Relaxed structures: F-43m CdSe(110) on F-43m AlSb(110)

1 cell of CdSe(110) on 1 of AlSb(110), with [1-10] along [1-10]; the film is strained by +0.9% and +0.9% in the plane and −0.8% along its normal. The learned potential PET-MAD placed the film on the substrate, for up to three pairs of terminations. DFT then relaxed up to 6 Å on each side of the interface, with the rest of the substrate held and the rest of the film rigid, and the same atoms of each slab alone.

The interface (11 Al, 11 Cd, 11 Sb and 11 Se atoms), relaxed in r2SCAN+rVV10:
44
Lattice="4.3594 0 0 0 6.1652 0 0 0 60.48" pbc="T T F"
Sb 2.175 1.735 7.385
Al 4.353 0.486 8.195
Al 2.182 3.056 9.713
Sb 0.002 4.606 9.852
Al 4.359 0.02 12.011
Sb 2.181 1.57 11.966
Al 2.18 3.083 14.168
Sb 0 4.624 14.168
Al 0 0 16.348
Sb 2.18 1.541 16.348
Al 2.18 3.083 18.528
Sb 0 4.624 18.528
Al 0 0 20.707
Sb 2.18 1.541 20.707
Al 2.18 3.083 22.887
Sb 0 4.624 22.887
Sb 2.176 1.528 25.044
Al 4.356 6.154 25.08
Al 2.173 3.069 27.208
Sb 4.353 4.611 27.274
Al 4.351 0.038 29.428
Sb 2.171 1.545 29.373
Cd 2.17 3.355 31.445
Se 4.35 4.952 31.526
Cd 4.346 0.433 33.649
Se 2.166 1.931 33.699
Cd 2.162 3.506 35.819
Se 4.342 5.014 35.784
Cd 4.339 0.4 37.936
Se 2.159 1.918 37.935
Cd 2.159 3.483 40.079
Se 4.339 5 40.078
Cd 4.339 0.4 42.222
Se 2.159 1.918 42.221
Cd 2.159 3.483 44.365
Se 4.339 5 44.364
Cd 4.339 0.4 46.507
Se 2.159 1.918 46.506
Cd 2.163 3.518 48.596
Se 4.342 5.043 48.677
Se 2.164 1.936 50.74
Cd 4.346 0.415 50.892
Cd 2.166 3.958 52.377
Se 4.346 5.162 53.094

The strained slab of F-43m CdSe(110) alone (11 Cd and 11 Se atoms), relaxed in r2SCAN+rVV10:
22
Lattice="4.3594 0 0 0 6.1652 0 0 0 35.84" pbc="T T F"
Se 4.349 5.152 7.049
Cd 2.167 3.956 7.768
Cd 4.346 0.418 9.246
Se 2.165 1.936 9.404
Cd 2.164 3.519 11.546
Se 4.343 5.041 11.457
Cd 4.334 0.398 13.633
Se 2.154 1.915 13.632
Cd 2.154 3.48 15.776
Se 4.334 4.998 15.775
Cd 4.334 0.398 17.919
Se 2.154 1.915 17.918
Cd 2.154 3.48 20.061
Se 4.334 4.998 20.061
Cd 4.334 0.398 22.204
Se 2.154 1.915 22.203
Cd 2.158 3.516 24.293
Se 4.337 5.04 24.374
Se 2.159 1.934 26.437
Cd 4.341 0.413 26.589
Cd 2.161 3.956 28.074
Se 4.341 5.159 28.791
